Relaxed surfaces of PdAuGaZn (P4/nmm)

Miller indices refer to the conventional cell with roughly a = 4.4 Å, c = 6.5 Å. A slab's termination, or an adsorbate's site, needn't be the most stable one. Unless it was free, the lattice is the bulk crystal's, which may come from another functional.

A (100) slab (4 Au, 4 Ga, 4 Pd and 4 Zn atoms), relaxed in RPBE:
16
Lattice="4.4419 0 0 0 6.5595 0 0 0 20.9428" pbc="T T F"
Ga 3.331 1.547 7.032
Au 1.11 3.261 7.059
Zn 3.331 4.939 7.095
Pd 1.11 0.044 7.262
Zn 1.11 1.61 9.328
Ga 1.11 5.041 9.273
Pd 3.331 0.021 9.431
Au 3.331 3.244 9.447
Au 1.11 3.316 11.496
Pd 1.11 6.539 11.512
Zn 3.331 4.949 11.615
Ga 3.331 1.518 11.67
Pd 3.331 6.515 13.681
Zn 1.11 1.621 13.848
Au 3.331 3.298 13.884
Ga 1.11 5.013 13.911

A (100) slab with C added as an adsorbate (8 Au, 1 C, 8 Ga, 8 Pd and 8 Zn atoms), relaxed in RPBE with the first 16 atoms held:
33
Lattice="4.4419 6.5595 0 -4.4419 6.5595 0 0 0 20.9428" pbc="T T F"
Au 1.11 3.261 5.809
Zn -1.11 4.939 5.845
Zn 3.331 4.939 5.845
Ga -1.11 8.106 5.782
Ga 3.331 8.106 5.782
Au 1.11 9.821 5.809
Pd -3.331 6.604 6.012
Pd 1.11 6.604 6.012
Ga -3.331 5.041 8.023
Ga 1.11 5.041 8.023
Zn -3.331 8.17 8.078
Zn 1.11 8.17 8.078
Au -1.11 3.244 8.197
Pd -1.11 6.58 8.181
Pd 3.331 6.58 8.181
Au -1.11 9.803 8.197
Au 1.11 3.175 10.317
Au 1.11 9.93 10.259
Zn -1.038 4.946 10.364
Zn 3.259 4.946 10.364
Pd -3.331 6.45 10.383
Pd 1.11 6.625 10.362
Ga -1.127 8.078 10.384
Ga 3.348 8.078 10.384
Pd -1.124 6.553 12.42
Pd 3.345 6.553 12.42
C -3.331 6.41 12.587
Zn 1.11 8.193 12.588
Au -1.012 3.328 12.669
Ga 1.11 5.073 12.694
Au -1.209 9.888 12.669
Zn 1.11 1.801 12.985
Ga 1.11 11.04 12.967

A (100) slab with C added as an adsorbate (8 Au, 1 C, 8 Ga, 8 Pd and 8 Zn atoms), relaxed in RPBE with the first 16 atoms held:
33
Lattice="4.4419 6.5595 0 -4.4419 6.5595 0 0 0 20.9428" pbc="T T F"
Au 1.11 3.261 5.809
Zn -1.11 4.939 5.845
Zn 3.331 4.939 5.845
Ga -1.11 8.106 5.782
Ga 3.331 8.106 5.782
Au 1.11 9.821 5.809
Pd -3.331 6.604 6.012
Pd 1.11 6.604 6.012
Ga -3.331 5.041 8.023
Ga 1.11 5.041 8.023
Zn -3.331 8.17 8.078
Zn 1.11 8.17 8.078
Au -1.11 3.244 8.197
Pd -1.11 6.58 8.181
Pd 3.331 6.58 8.181
Au -1.11 9.803 8.197
Pd -3.292 6.475 10.249
Pd 1.073 6.495 10.24
Au 1.146 3.35 10.268
Au 1.084 9.906 10.257
Zn -1.103 4.929 10.415
Zn 3.329 5.021 10.442
Ga 3.339 8.011 10.415
Ga -1.116 8.056 10.372
C -1.096 1.62 12.473
Pd -1.1 6.638 12.464
Zn 1.036 1.548 12.598
Zn 1.215 8.108 12.603
Au -1.081 9.716 12.59
Ga -3.274 5.049 12.836
Ga 1.085 5.072 12.834
Pd 3.352 6.129 12.849
Au -1.086 3.674 13.005

A (100) slab (8 Au, 8 Ga, 8 Pd and 8 Zn atoms), relaxed in RPBE with the first 16 atoms held:
32
Lattice="4.4419 6.5595 0 -4.4419 6.5595 0 0 0 20.9428" pbc="T T F"
Au 1.11 3.261 5.809
Zn -1.11 4.939 5.845
Zn 3.331 4.939 5.845
Ga -1.11 8.106 5.782
Ga 3.331 8.106 5.782
Au 1.11 9.821 5.809
Pd -3.331 6.604 6.012
Pd 1.11 6.604 6.012
Ga -3.331 5.041 8.023
Ga 1.11 5.041 8.023
Zn -3.331 8.17 8.078
Zn 1.11 8.17 8.078
Au -1.11 3.244 8.197
Pd -1.11 6.58 8.181
Pd 3.331 6.58 8.181
Au -1.11 9.803 8.197
Au 1.105 3.286 10.234
Au 1.115 9.846 10.234
Pd -3.332 6.526 10.253
Pd 1.112 6.526 10.253
Zn -1.111 4.948 10.36
Zn 3.331 4.938 10.354
Ga -1.111 8.065 10.414
Ga 3.331 8.06 10.424
Pd -1.11 6.52 12.43
Pd 3.332 6.493 12.429
Au -1.11 3.303 12.603
Ga -3.326 5.027 12.644
Ga 1.107 5.027 12.644
Zn -3.336 8.165 12.592
Zn 1.116 8.165 12.592
Au -1.11 9.853 12.599

A (100) slab with CH3 added as an adsorbate (8 Au, 1 C, 8 Ga, 3 H, 8 Pd and 8 Zn atoms), relaxed in RPBE with the first 16 atoms held:
36
Lattice="4.4419 6.5595 0 -4.4419 6.5595 0 0 0 20.9428" pbc="T T F"
Au 1.11 3.261 5.809
Zn -1.11 4.939 5.845
Zn 3.331 4.939 5.845
Ga -1.11 8.106 5.782
Ga 3.331 8.106 5.782
Au 1.11 9.821 5.809
Pd -3.331 6.604 6.012
Pd 1.11 6.604 6.012
Ga -3.331 5.041 8.023
Ga 1.11 5.041 8.023
Zn -3.331 8.17 8.078
Zn 1.11 8.17 8.078
Au -1.11 3.244 8.197
Pd -1.11 6.58 8.181
Pd 3.331 6.58 8.181
Au -1.11 9.803 8.197
Pd 1.113 6.603 10.112
Au 1.117 9.946 10.198
Zn 3.218 4.922 10.35
Pd -3.325 6.539 10.264
Ga -1.149 8.072 10.331
Ga 3.38 8.065 10.331
Zn -0.987 4.92 10.354
Au 1.119 4.523 12.14
Zn 1.124 1.73 12.381
Pd 3.333 6.544 12.427
Pd -1.09 6.552 12.425
Zn 1.119 8.158 12.427
Au -1.269 3.182 12.467
Au -0.925 9.756 12.47
Ga -3.317 5.12 12.673
Ga 1.132 6.242 14.052
C 1.126 5.783 15.999
H 1.969 5.113 16.214
H 0.181 5.285 16.253
H 1.227 6.704 16.589
